Relaxed structures from a DFT study of benzotriazole adsorbed on bare cubic TaN(100), distorted

They can include metastable forms and reference structures, such as a clean host or a free molecule. Learned potentials proposed many of the starting structures, and made any amorphous part.

A slab (C6H5N51Ta48), relaxed in r2SCAN+rVV10 with the first 32 atoms held:
110
Lattice="12.4087 0 0 0 12.4087 0 0 0 26" pbc="T T F"
N 0 0 5
N 3.102 0 5
N 6.204 0 5
N 9.306 0 5
Ta 1.551 1.551 5
Ta 4.653 1.551 5
Ta 7.755 1.551 5
Ta 10.858 1.551 5
N 0 3.102 5
N 3.102 3.102 5
N 6.204 3.102 5
N 9.306 3.102 5
Ta 1.551 4.653 5
Ta 4.653 4.653 5
Ta 7.755 4.653 5
Ta 10.858 4.653 5
N 0 6.204 5
N 3.102 6.204 5
N 6.204 6.204 5
N 9.306 6.204 5
Ta 1.551 7.755 5
Ta 4.653 7.755 5
Ta 7.755 7.755 5
Ta 10.858 7.755 5
N 0 9.306 5
N 3.102 9.306 5
N 6.204 9.306 5
N 9.306 9.306 5
Ta 1.551 10.858 5
Ta 4.653 10.858 5
Ta 7.755 10.858 5
Ta 10.858 10.858 5
Ta 2.944 0.006 7.115
N 4.628 1.38 7.148
N 10.792 1.374 7.102
N 7.805 1.749 7.102
Ta 3.226 3.102 7.13
Ta 9.513 3.133 7.148
N 1.545 4.499 7.138
N 7.788 4.474 7.11
N 4.654 4.807 7.104
N 10.86 4.865 7.113
Ta 2.948 6.215 7.062
Ta 9.109 6.205 7.15
N 4.671 7.592 7.109
N 10.857 7.558 7.103
N 1.516 7.92 7.121
N 7.793 7.932 7.108
Ta 3.234 9.277 7.147
N 1.552 10.69 7.144
N 7.791 10.67 7.111
N 4.622 11.015 7.142
N 10.793 11.055 7.101
Ta 0.076 0.007 7.228
Ta 6.334 0.001 7.182
Ta 9.073 0.004 7.155
N 1.542 1.725 7.15
Ta 6.112 3.091 7.231
Ta 12.262 3.119 7.228
Ta 6.351 6.212 7.199
Ta 6.107 9.296 7.245
Ta 9.505 9.3 7.154
Ta 12.246 9.313 7.205
Ta 0.163 6.202 7.335
N 3.216 6.171 9.115
Ta 1.42 1.448 9.249
Ta 10.968 1.504 9.218
Ta 4.773 1.645 9.241
Ta 7.648 1.606 9.218
Ta 4.783 4.525 9.218
Ta 7.639 4.565 9.221
Ta 10.932 4.627 9.217
Ta 7.593 7.836 9.232
Ta 10.912 7.796 9.203
Ta 7.618 10.752 9.234
Ta 10.956 10.948 9.217
Ta 1.414 10.987 9.245
N 3.085 0.011 9.348
N 9.252 6.21 9.333
Ta 4.686 7.827 9.296
Ta 4.77 10.737 9.251
N 3.113 3.101 9.352
N 9.338 3.088 9.405
Ta 1.498 4.817 9.415
Ta 1.49 7.675 9.362
N 3.076 9.342 9.367
N 9.319 9.321 9.4
N 9.269 12.406 9.354
N 6.191 6.189 9.508
N 6.171 12.397 9.544
N 0.053 3.127 9.576
N 0.024 9.32 9.551
N 12.262 6.233 9.66
N 12.362 0.014 9.903
N 6.245 3.07 9.882
N 6.199 9.303 9.949
N 2.168 7.037 11.255
N 2.083 5.604 11.357
N 3.621 7.391 11.49
C 3.226 5.181 11.988
C 4.15 6.227 12.137
H 3.61 8.201 12.105
H 2.877 3.08 12.34
C 3.573 3.904 12.447
C 5.377 6.06 12.743
H 6.074 6.886 12.827
C 4.805 3.733 13.073
C 5.698 4.79 13.231
H 5.075 2.75 13.44
H 6.648 4.628 13.723

A slab (C6H5N51Ta48), relaxed in r2SCAN+rVV10 with the first 32 atoms held:
110
Lattice="12.4087 0 0 0 12.4087 0 0 0 26" pbc="T T F"
N 0 0 5
N 3.102 0 5
N 6.204 0 5
N 9.306 0 5
Ta 1.551 1.551 5
Ta 4.653 1.551 5
Ta 7.755 1.551 5
Ta 10.858 1.551 5
N 0 3.102 5
N 3.102 3.102 5
N 6.204 3.102 5
N 9.306 3.102 5
Ta 1.551 4.653 5
Ta 4.653 4.653 5
Ta 7.755 4.653 5
Ta 10.858 4.653 5
N 0 6.204 5
N 3.102 6.204 5
N 6.204 6.204 5
N 9.306 6.204 5
Ta 1.551 7.755 5
Ta 4.653 7.755 5
Ta 7.755 7.755 5
Ta 10.858 7.755 5
N 0 9.306 5
N 3.102 9.306 5
N 6.204 9.306 5
N 9.306 9.306 5
Ta 1.551 10.858 5
Ta 4.653 10.858 5
Ta 7.755 10.858 5
Ta 10.858 10.858 5
Ta 9.115 0.006 7.149
N 4.653 1.351 7.146
N 10.804 1.396 7.072
N 7.761 1.735 7.063
N 1.446 1.76 7.092
Ta 9.443 3.187 7.125
N 1.426 4.481 7.112
N 7.65 4.479 7.051
N 4.731 4.828 7.138
N 10.941 4.893 7.098
N 4.614 7.537 7.127
N 10.837 7.57 7.128
N 1.678 7.927 7.088
N 7.894 7.935 7.102
Ta 3.338 9.3 7.126
Ta 9.534 9.323 7.141
N 1.639 10.71 7.097
N 7.824 10.67 7.105
N 4.621 11.055 7.147
N 10.86 11.07 7.124
Ta 0.138 0.02 7.193
Ta 2.921 0.056 7.158
Ta 3.153 3.108 7.185
Ta 6.022 3.059 7.155
Ta 2.948 6.142 7.156
Ta 0.179 6.249 7.199
Ta 6.382 6.248 7.178
Ta 9.17 6.154 7.203
Ta 6.152 9.295 7.18
Ta 12.361 9.315 7.18
Ta 6.344 12.405 7.241
Ta 12.175 3.111 7.291
Ta 1.633 1.649 9.221
Ta 4.487 1.653 9.242
N 9.203 2.976 9.234
Ta 4.513 4.533 9.229
Ta 1.654 4.561 9.229
Ta 7.909 4.748 9.235
Ta 4.792 7.842 9.222
Ta 1.452 7.857 9.208
Ta 7.669 7.861 9.21
Ta 11 7.871 9.225
Ta 1.438 10.788 9.217
Ta 4.799 10.762 9.246
Ta 7.649 10.775 9.215
Ta 10.986 10.758 9.227
Ta 7.686 1.389 9.287
Ta 10.9 1.62 9.323
Ta 10.754 4.613 9.317
N 9.316 12.358 9.287
N 6.167 3.093 9.407
N 0.005 6.181 9.441
N 6.201 6.181 9.44
N 3.13 6.256 9.398
N 9.366 6.382 9.363
N 3.141 9.312 9.402
N 9.346 9.334 9.418
N 3.084 12.36 9.398
N 0.005 0.047 9.475
N 0.028 3.155 9.532
N 6.094 12.401 9.535
N 3.078 3.102 9.945
N 0.038 9.316 9.92
N 6.226 9.287 9.921
N 9.813 4.201 11.422
N 8.522 4.732 11.428
C 10.757 1.859 11.66
C 7.94 1.196 11.84
C 9.758 2.907 11.77
H 6.733 3.809 11.848
H 11.767 2.145 11.947
N 7.735 3.696 11.923
C 8.394 2.539 11.952
H 6.914 0.979 12.128
C 8.977 0.233 12.242
C 10.288 0.558 12.182
H 11.041 12.241 12.47
H 8.67 11.654 12.569

A slab (C6H5N51Ta48), relaxed in r2SCAN+rVV10 with the first 32 atoms held:
110
Lattice="12.4087 0 0 0 12.4087 0 0 0 26" pbc="T T F"
N 0 0 5
N 3.102 0 5
N 6.204 0 5
N 9.306 0 5
Ta 1.551 1.551 5
Ta 4.653 1.551 5
Ta 7.755 1.551 5
Ta 10.858 1.551 5
N 0 3.102 5
N 3.102 3.102 5
N 6.204 3.102 5
N 9.306 3.102 5
Ta 1.551 4.653 5
Ta 4.653 4.653 5
Ta 7.755 4.653 5
Ta 10.858 4.653 5
N 0 6.204 5
N 3.102 6.204 5
N 6.204 6.204 5
N 9.306 6.204 5
Ta 1.551 7.755 5
Ta 4.653 7.755 5
Ta 7.755 7.755 5
Ta 10.858 7.755 5
N 0 9.306 5
N 3.102 9.306 5
N 6.204 9.306 5
N 9.306 9.306 5
Ta 1.551 10.858 5
Ta 4.653 10.858 5
Ta 7.755 10.858 5
Ta 10.858 10.858 5
N 4.616 1.364 7.111
N 10.857 1.384 7.145
N 1.615 1.748 7.101
N 7.785 1.709 7.142
Ta 9.464 3.107 7.115
N 1.615 4.476 7.101
N 7.78 4.482 7.147
N 10.865 4.827 7.15
N 4.602 4.851 7.102
Ta 2.894 6.235 7.148
Ta 9.181 6.206 7.13
N 4.619 7.577 7.11
N 10.863 7.602 7.139
N 7.753 7.91 7.104
N 1.548 7.967 7.114
Ta 3.298 9.309 7.15
Ta 9.46 9.317 7.062
N 1.55 10.66 7.104
N 7.736 10.696 7.108
N 4.615 11.035 7.108
N 10.892 11.022 7.122
Ta 9.175 12.38 7.146
Ta 0.162 0.007 7.205
Ta 3.334 3.106 7.156
Ta 6.073 3.103 7.182
Ta 12.331 3.11 7.228
Ta 0.145 6.222 7.227
Ta 6.295 6.194 7.23
Ta 6.056 9.315 7.199
Ta 2.903 12.401 7.155
Ta 6.3 12.399 7.246
Ta 12.245 9.304 7.337
N 9.191 9.274 9.114
Ta 4.789 1.448 9.234
Ta 7.638 1.432 9.25
Ta 1.451 1.642 9.217
Ta 10.994 1.681 9.245
Ta 1.439 4.606 9.218
Ta 10.988 4.551 9.248
Ta 4.761 4.709 9.218
Ta 7.634 4.748 9.24
Ta 7.625 7.628 9.218
Ta 1.474 7.73 9.218
Ta 4.768 7.667 9.221
Ta 1.496 10.898 9.203
Ta 4.814 10.939 9.232
N 9.323 3.114 9.348
N 3.155 9.312 9.333
Ta 7.721 10.93 9.295
N 3.088 0.015 9.401
N 9.331 0.037 9.366
N 3.138 3.101 9.354
N 3.069 6.191 9.404
N 9.294 6.204 9.351
Ta 10.907 7.919 9.417
Ta 10.918 10.778 9.363
N 6.237 3.091 9.544
N 6.216 9.292 9.507
N 12.384 0.013 9.551
N 12.354 6.229 9.577
N 0.145 9.336 9.663
N 0.045 3.117 9.904
N 6.163 6.173 9.882
N 6.208 12.406 9.947
N 10.236 10.141 11.255
N 10.314 8.707 11.358
N 8.785 10.502 11.487
C 9.166 8.29 11.983
C 8.248 9.341 12.133
H 8.797 11.314 12.099
H 9.494 6.184 12.327
C 8.805 7.013 12.434
C 7.017 9.183 12.732
H 6.326 10.014 12.814
C 7.568 6.85 13.052
C 6.683 7.913 13.211
H 7.287 5.867 13.41
H 5.728 7.756 13.696

A slab (C6H5N51Ta48), relaxed in rev-vdW-DF2 with the first 32 atoms held:
110
Lattice="12.4534 0 0 0 12.4534 0 0 0 26.0936" pbc="T T F"
N 0 0 5.018
N 3.113 0 5.018
N 6.226 0 5.018
N 9.339 0 5.018
Ta 1.557 1.557 5.018
Ta 4.67 1.557 5.018
Ta 7.783 1.557 5.018
Ta 10.897 1.557 5.018
N 0 3.113 5.018
N 3.113 3.113 5.018
N 6.226 3.113 5.018
N 9.339 3.113 5.018
Ta 1.557 4.67 5.018
Ta 4.67 4.67 5.018
Ta 7.783 4.67 5.018
Ta 10.897 4.67 5.018
N 0 6.226 5.018
N 3.113 6.226 5.018
N 6.226 6.226 5.018
N 9.339 6.226 5.018
Ta 1.557 7.783 5.018
Ta 4.67 7.783 5.018
Ta 7.783 7.783 5.018
Ta 10.897 7.783 5.018
N 0 9.339 5.018
N 3.113 9.339 5.018
N 6.226 9.339 5.018
N 9.339 9.339 5.018
Ta 1.557 10.897 5.018
Ta 4.67 10.897 5.018
Ta 7.783 10.897 5.018
Ta 10.897 10.897 5.018
N 7.797 4.497 7.149
N 4.66 4.828 7.134
Ta 2.949 6.232 7.092
N 4.677 7.623 7.129
N 10.888 7.604 7.146
N 1.522 7.947 7.141
N 7.791 7.961 7.149
N 10.856 11.086 7.146
Ta 2.961 -0.001 7.16
Ta 6.343 0.003 7.225
Ta 9.14 0.003 7.172
N 4.647 1.39 7.17
N 10.855 1.383 7.151
N 1.547 1.723 7.168
N 7.805 1.744 7.151
Ta 3.235 3.115 7.175
Ta 9.512 3.128 7.175
N 1.547 4.512 7.164
N 10.886 4.861 7.158
Ta 6.351 6.236 7.243
Ta 9.161 6.233 7.171
Ta 3.243 9.32 7.197
Ta 9.504 9.344 7.18
Ta 12.304 9.346 7.239
N 1.551 10.731 7.167
N 7.79 10.718 7.155
N 4.647 11.054 7.17
Ta 0.09 0.003 7.259
Ta 6.116 3.108 7.264
Ta 12.319 3.128 7.261
Ta 0.147 6.223 7.327
Ta 6.106 9.333 7.286
N 3.212 6.194 9.157
Ta 1.458 1.489 9.277
Ta 4.763 1.612 9.275
Ta 7.704 1.556 9.264
Ta 10.98 1.56 9.266
Ta 4.782 4.556 9.254
Ta 7.707 4.632 9.261
Ta 10.957 4.636 9.27
Ta 4.661 7.839 9.326
Ta 7.667 7.803 9.267
Ta 10.936 7.828 9.255
Ta 4.754 10.834 9.285
Ta 7.684 10.85 9.271
Ta 10.955 10.931 9.26
Ta 1.451 10.99 9.276
N 3.109 0.011 9.416
N 3.114 3.112 9.41
Ta 1.513 4.814 9.44
N 9.287 6.233 9.413
Ta 1.5 7.72 9.384
N 3.077 9.383 9.431
N 9.304 12.448 9.426
N 9.362 3.101 9.458
N 9.346 9.351 9.458
N 0.044 3.137 9.626
N 6.204 6.212 9.568
N 0.014 9.351 9.601
N 6.203 12.444 9.627
N 12.328 6.252 9.651
N 12.398 0.011 9.762
N 6.282 3.08 9.77
N 6.229 9.334 9.79
N 2.172 7.061 11.291
N 2.113 5.629 11.391
N 3.622 7.442 11.537
C 3.265 5.221 12.029
H 3.593 8.275 12.137
C 4.166 6.291 12.202
H 2.968 3.093 12.349
C 3.645 3.94 12.473
C 5.393 6.15 12.825
H 6.074 6.998 12.926
C 4.878 3.795 13.118
C 5.742 4.878 13.304
H 5.172 2.808 13.477
H 6.696 4.735 13.811

A slab (C6H5N51Ta48), relaxed in vdW-DF2 with the first 32 atoms held:
110
Lattice="12.7711 0 0 0 12.7711 0 0 0 26.7592" pbc="T T F"
N 0 0 5.146
N 3.193 0 5.146
N 6.385 0 5.146
N 9.578 0 5.146
Ta 1.596 1.596 5.146
Ta 4.789 1.596 5.146
Ta 7.981 1.596 5.146
Ta 11.175 1.596 5.146
N 0 3.193 5.146
N 3.193 3.193 5.146
N 6.385 3.193 5.146
N 9.578 3.193 5.146
Ta 1.596 4.789 5.146
Ta 4.789 4.789 5.146
Ta 7.981 4.789 5.146
Ta 11.175 4.789 5.146
N 0 6.385 5.146
N 3.193 6.385 5.146
N 6.385 6.385 5.146
N 9.578 6.385 5.146
Ta 1.596 7.981 5.146
Ta 4.789 7.981 5.146
Ta 7.981 7.981 5.146
Ta 11.175 7.981 5.146
N 0 9.578 5.146
N 3.193 9.578 5.146
N 6.385 9.578 5.146
N 9.578 9.578 5.146
Ta 1.596 11.175 5.146
Ta 4.789 11.175 5.146
Ta 7.981 11.175 5.146
Ta 11.175 11.175 5.146
Ta 3.111 0.114 7.33
N 11.121 1.433 7.324
N 8.067 1.764 7.326
Ta 3.251 3.084 7.34
N 8.07 4.584 7.338
N 1.635 4.736 7.313
N 4.775 4.87 7.296
N 11.175 5.019 7.345
Ta 3.151 6.568 7.309
N 11.185 7.789 7.343
N 4.955 7.868 7.297
N 1.448 8.098 7.305
N 8.031 8.138 7.343
N 8.043 10.975 7.341
N 11.116 11.383 7.322
N 4.858 1.441 7.398
N 1.518 1.762 7.415
Ta 9.843 3.231 7.369
Ta 12.607 3.243 7.434
Ta 6.601 6.354 7.381
Ta 9.374 6.378 7.375
Ta 3.239 9.408 7.389
Ta 9.807 9.582 7.376
Ta 12.567 9.609 7.403
N 1.633 11.066 7.353
N 4.729 11.244 7.36
Ta 6.562 12.742 7.402
Ta 9.336 12.753 7.37
Ta 0.053 0.028 7.509
Ta 6.362 3.157 7.495
Ta 6.346 9.564 7.541
Ta 0.129 6.369 7.639
N 3.357 6.301 9.393
Ta 11.309 1.529 9.544
Ta 7.849 1.674 9.549
Ta 4.968 4.632 9.488
Ta 7.848 4.626 9.548
Ta 11.237 7.974 9.525
Ta 11.316 11.335 9.548
Ta 1.448 11.356 9.549
N 3.143 0.032 9.6
N 9.578 0.009 9.585
Ta 1.435 1.476 9.594
Ta 4.944 1.733 9.574
N 3.249 3.216 9.616
N 9.613 3.184 9.62
Ta 11.32 4.826 9.561
N 9.57 6.388 9.556
Ta 4.8 8.049 9.622
Ta 7.763 8.099 9.584
N 3.147 9.634 9.649
N 9.567 9.57 9.623
Ta 4.916 10.998 9.565
Ta 7.812 11.026 9.574
N 6.397 6.356 9.744
Ta 1.529 7.954 9.683
N 0.081 3.251 9.842
Ta 1.57 5.005 9.786
N 0.019 9.605 9.788
N 6.339 12.737 9.784
N 12.645 6.449 10.055
N 12.735 0.026 10.304
N 6.428 3.157 10.299
N 6.369 9.572 10.347
N 2.224 7.31 11.596
N 2.145 5.85 11.732
N 3.738 7.665 11.851
H 3.706 8.502 12.434
C 3.261 5.46 12.465
C 4.204 6.503 12.594
H 2.837 3.393 12.947
C 3.55 4.204 13.03
C 5.41 6.342 13.261
H 6.124 7.154 13.328
C 4.761 4.037 13.714
C 5.682 5.088 13.838
H 4.989 3.076 14.156
H 6.609 4.936 14.375
